Relaxed surfaces of GeCo4Be5 (R-3m)

Miller indices refer to the conventional cell with roughly a = 3.7 Å, c = 22.7 Å. A slab's termination, or an adsorbate's site, needn't be the most stable one. Unless it was free, the lattice is the bulk crystal's, which may come from another functional.

A (1 0 -1 10) slab (50 Be, 40 Co and 10 Ge atoms), relaxed in r2SCAN:
100
Lattice="7.4442 0 0 0.0044 13.2441 0 0 0 21.6866" pbc="T T F"
Ge 1.852 10.414 6.875
Ge 5.574 10.414 6.875
Co 3.718 1.501 7.03
Co 7.44 1.501 7.03
Co 3.716 11.843 7.007
Co 7.438 11.843 7.007
Be 1.849 0.03 7.115
Be 5.571 0.03 7.115
Be 1.848 5.41 7.134
Be 5.57 5.41 7.134
Be 1.852 2.785 7.235
Be 5.574 2.785 7.235
Be 1.853 7.782 7.187
Be 5.575 7.782 7.187
Co 3.707 9.058 7.216
Co 7.429 9.058 7.216
Be 3.712 4.139 7.299
Be 7.434 4.139 7.299
Co 3.712 6.541 7.449
Co 7.434 6.541 7.449
Co 1.846 1.38 8.918
Co 5.568 1.38 8.918
Be 3.704 2.727 8.931
Be 7.426 2.727 8.931
Co 1.844 4.125 8.942
Co 5.567 4.125 8.942
Be 3.708 10.495 8.948
Be 7.43 10.495 8.948
Co 1.85 11.808 8.94
Co 5.572 11.808 8.94
Ge 3.711 13.219 8.865
Ge 7.433 13.219 8.865
Be 1.845 6.627 9.088
Be 5.567 6.627 9.088
Be 3.704 7.984 9.061
Be 7.426 7.984 9.061
Co 1.845 9.166 9.078
Co 5.567 9.166 9.078
Be 3.703 5.305 9.171
Be 7.425 5.305 9.171
Co 3.698 1.273 10.823
Co 7.42 1.273 10.823
Ge 1.84 2.645 10.843
Ge 5.562 2.645 10.843
Co 3.711 6.718 10.842
Co 7.433 6.718 10.842
Be 3.703 9.267 10.843
Be 7.425 9.267 10.843
Be 1.835 10.589 10.75
Be 5.557 10.589 10.75
Co 3.695 11.816 10.844
Co 7.417 11.816 10.844
Be 1.839 13.174 10.785
Be 5.561 13.174 10.785
Co 3.704 4.017 10.863
Co 7.427 4.017 10.863
Be 1.846 5.361 10.902
Be 5.568 5.361 10.902
Be 1.849 7.946 10.936
Be 5.571 7.946 10.936
Be 3.704 13.229 12.516
Be 7.426 13.229 12.516
Co 1.839 9.369 12.608
Co 5.561 9.369 12.608
Be 3.703 10.55 12.626
Be 7.425 10.55 12.626
Be 1.84 11.907 12.599
Be 5.562 11.907 12.599
Co 1.836 1.166 12.744
Co 5.558 1.166 12.744
Co 1.835 6.727 12.747
Co 5.557 6.727 12.747
Be 3.699 8.04 12.738
Be 7.421 8.04 12.738
Be 3.699 2.563 12.756
Be 7.421 2.563 12.756
Co 1.834 3.911 12.769
Co 5.556 3.911 12.769
Ge 3.696 5.316 12.822
Ge 7.418 5.316 12.822
Co 3.694 11.994 14.238
Co 7.416 11.994 14.238
Be 3.69 1.151 14.387
Be 7.412 1.151 14.387
Be 1.829 2.506 14.451
Be 5.551 2.506 14.451
Co 3.7 9.477 14.471
Co 7.422 9.477 14.471
Be 1.832 10.753 14.5
Be 5.554 10.753 14.5
Be 1.831 5.26 14.571
Be 5.554 5.26 14.571
Be 1.837 13.125 14.553
Be 5.559 13.125 14.553
Co 3.684 3.79 14.657
Co 7.406 3.79 14.657
Co 3.691 6.691 14.679
Co 7.413 6.691 14.679
Ge 1.833 8.121 14.812
Ge 5.555 8.121 14.812

A (1 0 -1 10) slab with Cl added as an adsorbate (50 Be, 1 Cl, 40 Co and 10 Ge atoms, net moment 0.5 μB), relaxed in r2SCAN with the first 60 atoms held:
101
Lattice="7.4442 0 0 0.0044 13.2441 0 0 0 21.6866" pbc="T T F"
Ge 1.852 10.414 5.625
Ge 5.574 10.414 5.625
Co 3.718 1.501 5.78
Co 7.44 1.501 5.78
Co 3.716 11.843 5.757
Co 7.438 11.843 5.757
Be 1.849 0.03 5.865
Be 5.571 0.03 5.865
Be 1.848 5.41 5.884
Be 5.57 5.41 5.884
Be 1.853 7.782 5.937
Be 5.575 7.782 5.937
Be 1.852 2.785 5.985
Be 5.574 2.785 5.985
Be 3.712 4.139 6.049
Be 7.434 4.139 6.049
Co 3.707 9.058 5.966
Co 7.429 9.058 5.966
Co 3.712 6.541 6.199
Co 7.434 6.541 6.199
Ge 3.711 13.219 7.615
Ge 7.433 13.219 7.615
Co 1.846 1.38 7.668
Co 5.568 1.38 7.668
Be 3.704 2.727 7.681
Be 7.426 2.727 7.681
Co 1.844 4.125 7.692
Co 5.567 4.125 7.692
Be 3.708 10.495 7.698
Be 7.43 10.495 7.698
Co 1.85 11.808 7.69
Co 5.572 11.808 7.69
Be 1.845 6.627 7.838
Be 5.567 6.627 7.838
Be 3.704 7.984 7.811
Be 7.426 7.984 7.811
Co 1.845 9.166 7.828
Co 5.567 9.166 7.828
Be 3.703 5.305 7.921
Be 7.425 5.305 7.921
Be 1.835 10.589 9.5
Be 5.557 10.589 9.5
Be 1.839 13.174 9.535
Be 5.561 13.174 9.535
Co 3.698 1.273 9.573
Co 7.42 1.273 9.573
Ge 1.84 2.645 9.593
Ge 5.562 2.645 9.593
Co 3.704 4.017 9.613
Co 7.427 4.017 9.613
Co 3.711 6.718 9.592
Co 7.433 6.718 9.592
Be 3.703 9.267 9.593
Be 7.425 9.267 9.593
Co 3.695 11.816 9.594
Co 7.417 11.816 9.594
Be 1.846 5.361 9.652
Be 5.568 5.361 9.652
Be 1.849 7.946 9.686
Be 5.571 7.946 9.686
Be 3.699 13.21 11.245
Be 7.429 13.207 11.237
Be 1.84 11.895 11.346
Be 5.559 11.894 11.347
Co 1.837 9.369 11.361
Co 5.559 9.371 11.359
Be 3.7 10.546 11.363
Be 7.424 10.544 11.364
Co 5.556 1.146 11.503
Co 1.831 1.169 11.535
Be 3.694 2.576 11.524
Be 7.426 2.571 11.514
Co 1.833 3.923 11.507
Co 5.563 3.908 11.549
Co 1.836 6.736 11.501
Co 5.554 6.733 11.491
Be 3.698 8.052 11.476
Be 7.418 8.052 11.475
Ge 3.694 5.317 11.572
Ge 7.421 5.326 11.564
Co 3.689 11.984 12.977
Co 7.407 11.988 12.97
Be 3.694 1.102 13.096
Be 7.395 1.096 13.078
Be 1.829 2.54 13.202
Be 5.541 2.496 13.187
Co 3.692 9.491 13.219
Co 7.419 9.487 13.217
Be 1.826 5.275 13.343
Be 5.547 5.307 13.32
Be 1.824 10.761 13.26
Be 5.551 10.753 13.259
Be 1.831 13.086 13.307
Be 5.55 13.09 13.313
Co 3.694 3.82 13.428
Co 7.384 3.821 13.408
Co 3.69 6.731 13.398
Co 7.403 6.734 13.393
Ge 1.829 8.14 13.578
Ge 5.549 8.145 13.568
Cl 1.709 3.721 14.99

A (1 0 -1 10) slab with Cl added as an adsorbate (50 Be, 1 Cl, 40 Co and 10 Ge atoms, net moment 0.2 μB), relaxed in r2SCAN with the first 60 atoms held:
101
Lattice="7.4442 0 0 0.0044 13.2441 0 0 0 21.6866" pbc="T T F"
Ge 1.852 10.414 5.625
Ge 5.574 10.414 5.625
Co 3.718 1.501 5.78
Co 7.44 1.501 5.78
Co 3.716 11.843 5.757
Co 7.438 11.843 5.757
Be 1.849 0.03 5.865
Be 5.571 0.03 5.865
Be 1.848 5.41 5.884
Be 5.57 5.41 5.884
Be 1.853 7.782 5.937
Be 5.575 7.782 5.937
Be 1.852 2.785 5.985
Be 5.574 2.785 5.985
Be 3.712 4.139 6.049
Be 7.434 4.139 6.049
Co 3.707 9.058 5.966
Co 7.429 9.058 5.966
Co 3.712 6.541 6.199
Co 7.434 6.541 6.199
Ge 3.711 13.219 7.615
Ge 7.433 13.219 7.615
Co 1.846 1.38 7.668
Co 5.568 1.38 7.668
Be 3.704 2.727 7.681
Be 7.426 2.727 7.681
Co 1.844 4.125 7.692
Co 5.567 4.125 7.692
Be 3.708 10.495 7.698
Be 7.43 10.495 7.698
Co 1.85 11.808 7.69
Co 5.572 11.808 7.69
Be 1.845 6.627 7.838
Be 5.567 6.627 7.838
Be 3.704 7.984 7.811
Be 7.426 7.984 7.811
Co 1.845 9.166 7.828
Co 5.567 9.166 7.828
Be 3.703 5.305 7.921
Be 7.425 5.305 7.921
Be 1.835 10.589 9.5
Be 5.557 10.589 9.5
Be 1.839 13.174 9.535
Be 5.561 13.174 9.535
Co 3.698 1.273 9.573
Co 7.42 1.273 9.573
Ge 1.84 2.645 9.593
Ge 5.562 2.645 9.593
Co 3.704 4.017 9.613
Co 7.427 4.017 9.613
Co 3.711 6.718 9.592
Co 7.433 6.718 9.592
Be 3.703 9.267 9.593
Be 7.425 9.267 9.593
Co 3.695 11.816 9.594
Co 7.417 11.816 9.594
Be 1.846 5.361 9.652
Be 5.568 5.361 9.652
Be 1.849 7.946 9.686
Be 5.571 7.946 9.686
Be 1.849 11.903 11.349
Be 3.701 13.22 11.255
Be 7.441 13.228 11.27
Co 1.852 9.367 11.353
Co 5.575 9.375 11.358
Be 3.71 10.549 11.378
Be 7.44 10.557 11.369
Be 5.575 11.908 11.353
Co 5.558 1.145 11.479
Co 1.849 1.177 11.504
Be 7.429 2.531 11.473
Be 3.709 2.576 11.526
Co 1.847 3.923 11.545
Co 5.57 3.902 11.516
Co 1.849 6.71 11.541
Co 5.559 6.743 11.493
Be 3.706 8.035 11.493
Be 7.433 8.049 11.474
Ge 3.709 5.324 11.564
Ge 7.424 5.328 11.551
Co 3.729 11.997 12.984
Co 7.442 11.985 12.994
Be 3.702 1.127 13.117
Be 7.441 1.153 13.139
Be 5.563 2.428 13.188
Be 1.862 2.541 13.199
Co 0.009 9.494 13.22
Co 3.716 9.46 13.217
Be 1.873 10.758 13.245
Be 5.648 5.311 13.264
Be 5.572 10.751 13.253
Be 1.858 13.109 13.293
Be 5.592 13.122 13.304
Co 7.346 3.743 13.358
Co 3.818 3.822 13.427
Be 1.75 5.172 13.435
Co 7.412 6.736 13.385
Co 3.757 6.663 13.496
Ge 1.856 8.128 13.545
Ge 5.585 8.162 13.576
Cl 2.917 5.153 15.137

A (1 0 -1 10) slab with Cl added as an adsorbate (50 Be, 1 Cl, 40 Co and 10 Ge atoms, net moment 0.2 μB), relaxed in r2SCAN with the first 60 atoms held:
101
Lattice="7.4442 0 0 0.0044 13.2441 0 0 0 21.6866" pbc="T T F"
Ge 1.852 10.414 5.625
Ge 5.574 10.414 5.625
Co 3.718 1.501 5.78
Co 7.44 1.501 5.78
Co 3.716 11.843 5.757
Co 7.438 11.843 5.757
Be 1.849 0.03 5.865
Be 5.571 0.03 5.865
Be 1.848 5.41 5.884
Be 5.57 5.41 5.884
Be 1.853 7.782 5.937
Be 5.575 7.782 5.937
Be 1.852 2.785 5.985
Be 5.574 2.785 5.985
Be 3.712 4.139 6.049
Be 7.434 4.139 6.049
Co 3.707 9.058 5.966
Co 7.429 9.058 5.966
Co 3.712 6.541 6.199
Co 7.434 6.541 6.199
Ge 3.711 13.219 7.615
Ge 7.433 13.219 7.615
Co 1.846 1.38 7.668
Co 5.568 1.38 7.668
Be 3.704 2.727 7.681
Be 7.426 2.727 7.681
Co 1.844 4.125 7.692
Co 5.567 4.125 7.692
Be 3.708 10.495 7.698
Be 7.43 10.495 7.698
Co 1.85 11.808 7.69
Co 5.572 11.808 7.69
Be 1.845 6.627 7.838
Be 5.567 6.627 7.838
Be 3.704 7.984 7.811
Be 7.426 7.984 7.811
Co 1.845 9.166 7.828
Co 5.567 9.166 7.828
Be 3.703 5.305 7.921
Be 7.425 5.305 7.921
Be 1.835 10.589 9.5
Be 5.557 10.589 9.5
Be 1.839 13.174 9.535
Be 5.561 13.174 9.535
Co 3.698 1.273 9.573
Co 7.42 1.273 9.573
Ge 1.84 2.645 9.593
Ge 5.562 2.645 9.593
Co 3.704 4.017 9.613
Co 7.427 4.017 9.613
Co 3.711 6.718 9.592
Co 7.433 6.718 9.592
Be 3.703 9.267 9.593
Be 7.425 9.267 9.593
Co 3.695 11.816 9.594
Co 7.417 11.816 9.594
Be 1.846 5.361 9.652
Be 5.568 5.361 9.652
Be 1.849 7.946 9.686
Be 5.571 7.946 9.686
Be 1.838 11.878 11.328
Be 5.567 11.887 11.339
Be 3.69 13.217 11.256
Be 7.43 13.225 11.273
Co 1.847 9.362 11.354
Co 5.568 9.361 11.357
Be 3.711 10.529 11.36
Be 7.429 10.532 11.364
Co 1.849 1.194 11.543
Co 5.539 1.181 11.532
Be 3.707 2.568 11.507
Be 7.427 2.563 11.512
Co 1.857 3.903 11.549
Co 5.571 3.93 11.515
Ge 7.433 5.337 11.549
Co 1.847 6.733 11.491
Co 5.563 6.74 11.485
Be 3.706 8.046 11.476
Be 7.432 8.044 11.479
Ge 3.705 5.324 11.563
Co 3.696 11.95 12.966
Co 7.412 11.941 12.981
Be 7.418 1.12 13.129
Be 5.688 2.538 13.149
Be 3.667 1.048 13.153
Co 3.714 9.452 13.21
Co 7.421 9.455 13.215
Be 1.839 10.718 13.239
Be 5.555 10.729 13.246
Be 1.802 13.033 13.231
Be 1.784 2.553 13.275
Be 1.838 5.289 13.306
Be 5.573 5.361 13.304
Be 5.584 13.064 13.27
Co 7.393 3.868 13.404
Co 3.691 6.703 13.416
Co 7.437 6.703 13.415
Co 3.79 3.889 13.463
Ge 1.841 8.132 13.578
Ge 5.564 8.105 13.577
Cl 3.169 2.218 14.935

A (1 0 -1 10) slab with OH added as an adsorbate (50 Be, 40 Co, 10 Ge, 1 H and 1 O atoms, net moment 0.6 μB), relaxed in r2SCAN with the first 60 atoms held:
102
Lattice="7.4442 0 0 0.0044 13.2441 0 0 0 21.6866" pbc="T T F"
Ge 1.852 10.414 5.625
Ge 5.574 10.414 5.625
Co 3.718 1.501 5.78
Co 7.44 1.501 5.78
Co 3.716 11.843 5.757
Co 7.438 11.843 5.757
Be 1.849 0.03 5.865
Be 5.571 0.03 5.865
Be 1.848 5.41 5.884
Be 5.57 5.41 5.884
Be 1.853 7.782 5.937
Be 5.575 7.782 5.937
Be 1.852 2.785 5.985
Be 5.574 2.785 5.985
Be 3.712 4.139 6.049
Be 7.434 4.139 6.049
Co 3.707 9.058 5.966
Co 7.429 9.058 5.966
Co 3.712 6.541 6.199
Co 7.434 6.541 6.199
Ge 3.711 13.219 7.615
Ge 7.433 13.219 7.615
Co 1.846 1.38 7.668
Co 5.568 1.38 7.668
Be 3.704 2.727 7.681
Be 7.426 2.727 7.681
Co 1.844 4.125 7.692
Co 5.567 4.125 7.692
Be 3.708 10.495 7.698
Be 7.43 10.495 7.698
Co 1.85 11.808 7.69
Co 5.572 11.808 7.69
Be 1.845 6.627 7.838
Be 5.567 6.627 7.838
Be 3.704 7.984 7.811
Be 7.426 7.984 7.811
Co 1.845 9.166 7.828
Co 5.567 9.166 7.828
Be 3.703 5.305 7.921
Be 7.425 5.305 7.921
Be 1.835 10.589 9.5
Be 5.557 10.589 9.5
Be 1.839 13.174 9.535
Be 5.561 13.174 9.535
Co 3.698 1.273 9.573
Co 7.42 1.273 9.573
Ge 1.84 2.645 9.593
Ge 5.562 2.645 9.593
Co 3.704 4.017 9.613
Co 7.427 4.017 9.613
Co 3.711 6.718 9.592
Co 7.433 6.718 9.592
Be 3.703 9.267 9.593
Be 7.425 9.267 9.593
Co 3.695 11.816 9.594
Co 7.417 11.816 9.594
Be 1.846 5.361 9.652
Be 5.568 5.361 9.652
Be 1.849 7.946 9.686
Be 5.571 7.946 9.686
Co 1.85 9.364 11.348
Be 5.553 11.888 11.333
Be 3.696 13.229 11.28
Be 7.386 13.229 11.268
Co 5.57 9.356 11.355
Be 7.422 10.545 11.365
Be 3.7 10.564 11.384
Be 1.853 11.927 11.376
Co 1.82 1.142 11.545
Co 5.528 1.161 11.542
Be 3.672 2.561 11.515
Be 7.416 2.586 11.496
Co 1.837 3.94 11.487
Co 5.555 3.92 11.514
Co 1.844 6.731 11.494
Co 5.566 6.731 11.49
Be 3.702 8.031 11.48
Be 7.431 8.026 11.471
Ge 3.704 5.327 11.562
Ge 7.42 5.327 11.562
Co 0.12 11.968 12.973
Co 3.828 11.979 13.047
Be 0.009 1.2 13.134
Be 1.799 2.617 13.153
Be 5.599 2.553 13.208
Co 0.008 9.461 13.207
Co 3.771 9.487 13.228
Be 1.9 10.68 13.229
Be 5.663 10.768 13.245
Be 5.778 13.061 13.209
Be 3.704 1.286 13.274
Be 1.857 5.246 13.321
Be 5.572 5.292 13.322
Co 3.707 3.809 13.395
Co 7.412 3.834 13.403
Co 0.019 6.689 13.427
Co 3.708 6.693 13.423
Be 1.848 13.141 13.448
Ge 1.878 8.139 13.558
Ge 5.598 8.087 13.563
O 3.121 0.206 14.364
H 3.251 0.137 15.312

A (1 0 -1 10) slab with OH added as an adsorbate (50 Be, 40 Co, 10 Ge, 1 H and 1 O atoms, net moment 0.4 μB), relaxed in r2SCAN with the first 60 atoms held:
102
Lattice="7.4442 0 0 0.0044 13.2441 0 0 0 21.6866" pbc="T T F"
Ge 1.852 10.414 5.625
Ge 5.574 10.414 5.625
Co 3.718 1.501 5.78
Co 7.44 1.501 5.78
Co 3.716 11.843 5.757
Co 7.438 11.843 5.757
Be 1.849 0.03 5.865
Be 5.571 0.03 5.865
Be 1.848 5.41 5.884
Be 5.57 5.41 5.884
Be 1.853 7.782 5.937
Be 5.575 7.782 5.937
Be 1.852 2.785 5.985
Be 5.574 2.785 5.985
Be 3.712 4.139 6.049
Be 7.434 4.139 6.049
Co 3.707 9.058 5.966
Co 7.429 9.058 5.966
Co 3.712 6.541 6.199
Co 7.434 6.541 6.199
Ge 3.711 13.219 7.615
Ge 7.433 13.219 7.615
Co 1.846 1.38 7.668
Co 5.568 1.38 7.668
Be 3.704 2.727 7.681
Be 7.426 2.727 7.681
Co 1.844 4.125 7.692
Co 5.567 4.125 7.692
Be 3.708 10.495 7.698
Be 7.43 10.495 7.698
Co 1.85 11.808 7.69
Co 5.572 11.808 7.69
Be 1.845 6.627 7.838
Be 5.567 6.627 7.838
Be 3.704 7.984 7.811
Be 7.426 7.984 7.811
Co 1.845 9.166 7.828
Co 5.567 9.166 7.828
Be 3.703 5.305 7.921
Be 7.425 5.305 7.921
Be 1.835 10.589 9.5
Be 5.557 10.589 9.5
Be 1.839 13.174 9.535
Be 5.561 13.174 9.535
Co 3.698 1.273 9.573
Co 7.42 1.273 9.573
Ge 1.84 2.645 9.593
Ge 5.562 2.645 9.593
Co 3.704 4.017 9.613
Co 7.427 4.017 9.613
Co 3.711 6.718 9.592
Co 7.433 6.718 9.592
Be 3.703 9.267 9.593
Be 7.425 9.267 9.593
Co 3.695 11.816 9.594
Co 7.417 11.816 9.594
Be 1.846 5.361 9.652
Be 5.568 5.361 9.652
Be 1.849 7.946 9.686
Be 5.571 7.946 9.686
Be 1.85 11.901 11.348
Be 3.696 13.224 11.256
Be 7.439 13.225 11.264
Co 1.852 9.369 11.355
Co 5.576 9.378 11.356
Be 3.71 10.546 11.371
Be 7.438 10.557 11.362
Be 5.573 11.905 11.353
Co 5.558 1.138 11.478
Co 1.843 1.172 11.501
Be 7.43 2.527 11.469
Be 3.708 2.565 11.519
Co 5.574 3.9 11.518
Co 1.856 6.713 11.542
Co 5.559 6.74 11.497
Be 3.703 8.045 11.48
Be 7.433 8.05 11.474
Co 1.85 3.923 11.555
Ge 3.708 5.32 11.562
Ge 7.43 5.33 11.556
Co 0.004 11.985 12.988
Co 3.736 11.99 12.978
Be 3.702 1.134 13.131
Be 7.442 1.148 13.137
Be 5.562 2.408 13.199
Be 1.862 2.521 13.21
Co 0.012 9.51 13.218
Co 3.719 9.46 13.218
Be 1.88 10.757 13.249
Be 5.664 5.31 13.268
Be 5.576 10.751 13.259
Be 1.865 13.107 13.292
Be 5.596 13.119 13.309
Co 7.335 3.72 13.356
Co 3.819 3.78 13.434
Co 7.408 6.751 13.381
Be 1.691 5.147 13.514
Co 3.769 6.72 13.483
Ge 1.846 8.139 13.553
Ge 5.602 8.189 13.587
O 2.834 5.199 14.595
H 2.687 5.219 15.543
